Relaxed surfaces of SrTiO3 (I4/mcm)

Miller indices refer to the conventional cell with roughly a = 5.5 Å, c = 7.8 Å. A slab's termination, or an adsorbate's site, needn't be the most stable one. Unless it was free, the lattice is the bulk crystal's, which may come from another functional.

A (102) slab (42 O, 14 Sr and 14 Ti atoms), relaxed in r2SCAN with the first 26 atoms held:
70
Lattice="5.5181 0 0 0 13.5299 0 0 0 26.4661" pbc="T T F"
Ti 0 2.264 11.637
Sr 0 5.646 11.637
O 2.759 5.646 11.637
Ti 0 9.029 11.637
Sr 0 12.411 11.637
O 2.759 12.411 11.637
O 1.472 1.214 12.382
O 4.046 7.979 12.382
O 4.231 1.064 12.488
O 1.287 7.828 12.488
Ti 2.759 0.013 13.233
O 0 3.396 13.233
Sr 2.759 3.396 13.233
Ti 2.759 6.778 13.233
O 0 10.161 13.233
Sr 2.759 10.161 13.233
O 4.231 5.728 13.978
O 1.287 12.493 13.978
O 1.472 5.578 14.084
O 4.046 12.343 14.084
Sr 0 1.145 14.829
O 2.759 1.145 14.829
Ti 0 4.528 14.829
Sr 0 7.91 14.829
O 2.759 7.91 14.829
Ti 0 11.293 14.829
O 0.038 0.962 7.28
O 5.48 7.727 7.28
Sr 0.046 3.127 8.377
Sr 5.472 9.892 8.377
O 2.701 3.076 8.587
Ti 0.055 6.618 8.589
O 2.817 9.841 8.587
Ti 5.463 13.383 8.589
O 1.587 5.701 9.005
O 3.931 12.466 9.005
O 4.29 5.385 9.099
O 1.228 12.15 9.099
Ti 2.769 4.332 9.829
Ti 2.749 11.097 9.829
O 0.02 1.058 10.002
O 5.498 7.823 10.002
Sr 2.766 1.046 10.155
Sr 2.752 7.811 10.155
O 1.211 3.462 10.747
O 4.307 10.227 10.747
O 4.033 3.246 10.889
O 1.485 10.011 10.889
O 4.033 3.546 15.577
O 1.485 10.311 15.577
O 1.211 3.329 15.719
O 4.307 10.094 15.719
Sr 2.766 5.746 16.311
Sr 2.752 12.511 16.311
O 0.02 5.734 16.464
O 5.498 12.499 16.464
Ti 2.769 2.46 16.637
Ti 2.749 9.225 16.637
O 4.29 1.406 17.367
O 1.228 8.171 17.367
O 1.587 1.09 17.461
O 3.931 7.855 17.461
Ti 0.055 0.174 17.877
O 2.701 3.715 17.88
Ti 5.463 6.939 17.877
O 2.817 10.48 17.88
Sr 0.046 3.664 18.089
Sr 5.472 10.429 18.089
O 0.038 5.83 19.186
O 5.48 12.595 19.186
